Relaxed structures: P213 RhSi(110) on P42/mnm RuO2(110)

2 cells of RhSi(110) on 3 of RuO2(110), with [1-10] along [1-10]; the film is strained by −0.3% and −4.5% in the plane and +2.3% along its normal. The learned potential PET-MAD placed the film on the substrate, for up to three pairs of terminations. DFT then relaxed up to 6 Å on each side of the interface, with the rest of the substrate held and the rest of the film rigid, and the same atoms of each slab alone.

The interface (48 O, 32 Rh, 24 Ru and 32 Si atoms), relaxed in r2SCAN+rVV10:
136
Lattice="0 6.3195 0 -9.3307 0 0 0 0 40.32" pbc="T T F"
O -6.225 0.005 7.305
O -3.115 0.005 7.305
O -0.004 0.005 7.305
Ru -7.778 0.001 8.397
Ru -4.668 0.001 8.397
Ru -1.557 0.001 8.397
O -7.775 1.961 8.429
O -4.664 1.961 8.429
O -1.554 1.961 8.429
O -7.773 4.363 8.428
O -4.663 4.363 8.428
O -1.553 4.363 8.428
Ru -9.329 3.162 8.573
Ru -6.218 3.162 8.573
Ru -3.108 3.162 8.573
O -9.329 0.001 9.687
O -6.219 0.001 9.687
O -3.109 0.001 9.687
O -6.222 3.159 10.442
O -3.111 3.159 10.442
O -0.001 3.159 10.442
Ru -9.329 0.002 11.627
Ru -6.219 0.002 11.627
Ru -3.109 0.002 11.627
O -7.774 1.221 11.641
O -4.664 1.221 11.641
O -1.554 1.221 11.641
O -7.774 5.1 11.643
O -4.664 5.1 11.643
O -1.553 5.1 11.643
Ru -7.776 3.16 11.657
Ru -4.666 3.16 11.657
Ru -1.555 3.16 11.657
O -6.221 3.16 12.876
O -3.11 3.16 12.876
O 0 3.16 12.876
O -6.221 0 13.577
O -3.11 0 13.577
O 0 0 13.577
Ru -1.545 -0.001 14.827
O -7.778 1.924 14.817
O -4.669 1.928 14.799
O -1.551 1.928 14.81
Ru -6.224 3.159 14.778
Ru -3.11 3.16 14.783
Ru 0 3.161 14.803
O -7.779 4.391 14.8
O -4.666 4.389 14.788
O -1.554 4.391 14.799
Ru -7.777 6.316 14.839
Ru -4.675 6.317 14.82
O -6.204 6.301 16.047
O -3.111 6.313 16.013
O -0.017 6.301 16.07
O -6.237 3.2 16.69
O -3.103 3.176 16.692
O -9.329 3.196 16.758
Ru -4.673 3.158 17.831
O -4.654 1.249 17.875
O -1.585 1.247 17.937
Ru -1.579 3.148 17.914
Ru -7.749 3.194 17.922
Ru -3.12 6.316 17.942
O -4.633 5.072 17.974
O -1.607 5.066 18.041
Ru -9.312 0.017 18.104
Ru -6.243 0.017 18.09
O -7.77 1.282 18.074
O -7.768 5.091 18.092
O -0.007 3.106 19.211
O -3.308 2.964 19.438
O -5.932 3.074 19.518
Si -5.37 0.065 20.264
Si -0.911 0.054 20.293
Rh -7.826 0.758 20.602
Si -4.588 2.994 20.554
Rh -3.126 0.817 20.763
Si -9.231 2.921 20.831
Rh -6.932 3.398 21.529
Rh -2.161 3.41 21.629
Rh -4.558 4.945 21.877
Rh -9.213 5.019 21.905
Si -6.937 5.613 22.336
Rh -5.441 1.242 22.407
Rh -0.736 1.235 22.425
Si -2.291 5.604 22.412
Si -7.791 1.789 23.004
Si -3.139 1.829 23.057
Si -5.455 3.456 23.538
Si -0.798 3.486 23.559
Rh -7.784 4.056 24.161
Rh -3.157 4.086 24.212
Si -9.245 6.029 24.155
Si -4.601 6.036 24.154
Rh -6.887 0.305 24.755
Rh -2.208 0.312 24.77
Rh -9.22 1.878 25.192
Rh -4.561 1.87 25.2
Rh -5.471 4.433 25.836
Rh -0.806 4.433 25.836
Si -6.921 2.462 25.863
Si -2.256 2.462 25.863
Si -7.8 5.02 26.458
Si -3.135 5.02 26.458
Si -5.467 0.313 26.919
Si -0.801 0.313 26.919
Rh -7.804 0.903 27.539
Rh -3.139 0.903 27.539
Si -9.253 2.874 27.511
Si -4.588 2.874 27.511
Rh -6.89 3.457 28.147
Rh -2.225 3.457 28.147
Rh -9.228 5.033 28.531
Rh -4.562 5.033 28.531
Rh -5.474 1.262 29.19
Rh -0.809 1.262 29.19
Si -6.901 5.636 29.208
Si -2.236 5.636 29.208
Si -7.782 1.849 29.839
Si -3.117 1.849 29.839
Si -5.433 3.491 30.263
Si -0.767 3.491 30.263
Rh -7.777 4.126 30.788
Rh -3.111 4.126 30.788
Si -9.256 6.083 31.005
Si -4.59 6.083 31.005
Rh -6.87 0.322 31.587
Rh -2.205 0.322 31.587
Rh -9.148 1.947 31.838
Rh -4.482 1.947 31.838
Si -6.867 2.468 32.496
Si -2.202 2.468 32.496
Rh -5.511 4.41 32.508
Rh -0.845 4.41 32.508
Si -7.839 4.982 33.045
Si -3.173 4.982 33.045

The strained slab of P213 RhSi(110) alone (32 Rh and 32 Si atoms), relaxed in r2SCAN+rVV10:
64
Lattice="0 6.3195 0 -9.3307 0 0 0 0 25.92" pbc="T T F"
Si -5.506 0.369 6.552
Si -0.841 0.369 6.552
Si -9.198 2.858 7.046
Si -4.532 2.858 7.046
Rh -7.848 0.892 7.104
Rh -3.183 0.892 7.104
Rh -6.797 3.358 7.78
Rh -2.132 3.358 7.78
Rh -9.209 4.99 8.035
Rh -4.543 4.99 8.035
Si -6.935 5.547 8.609
Si -2.27 5.547 8.609
Rh -5.449 1.189 8.827
Rh -0.784 1.189 8.827
Si -7.784 1.824 9.337
Si -3.119 1.824 9.338
Si -5.455 3.471 9.787
Si -0.79 3.471 9.787
Rh -7.814 4.052 10.437
Rh -3.149 4.052 10.437
Si -9.235 6.005 10.426
Si -4.57 6.005 10.426
Rh -6.89 0.282 11.078
Rh -2.224 0.282 11.078
Rh -9.223 1.865 11.492
Rh -4.558 1.865 11.492
Si -6.925 2.44 12.136
Si -2.26 2.44 12.136
Rh -5.475 4.411 12.108
Rh -0.81 4.411 12.108
Si -7.804 4.998 12.73
Si -3.139 4.998 12.73
Si -5.471 0.291 13.191
Si -0.805 0.291 13.191
Rh -7.809 0.881 13.812
Rh -3.143 0.881 13.812
Si -9.257 2.852 13.783
Si -4.592 2.852 13.783
Rh -6.895 3.435 14.419
Rh -2.229 3.435 14.419
Rh -9.232 5.012 14.803
Rh -4.566 5.012 14.803
Rh -5.478 1.24 15.462
Rh -0.813 1.24 15.462
Si -6.905 5.614 15.48
Si -2.24 5.614 15.48
Si -7.786 1.827 16.111
Si -3.121 1.827 16.111
Si -5.437 3.47 16.535
Si -0.771 3.47 16.535
Rh -7.781 4.104 17.061
Rh -3.115 4.104 17.061
Si -9.26 6.061 17.277
Si -4.594 6.061 17.277
Rh -6.874 0.3 17.859
Rh -2.209 0.3 17.859
Rh -9.152 1.925 18.111
Rh -4.486 1.925 18.111
Si -6.871 2.446 18.768
Si -2.206 2.446 18.768
Rh -5.515 4.388 18.78
Rh -0.849 4.388 18.78
Si -7.843 4.96 19.317
Si -3.177 4.96 19.317
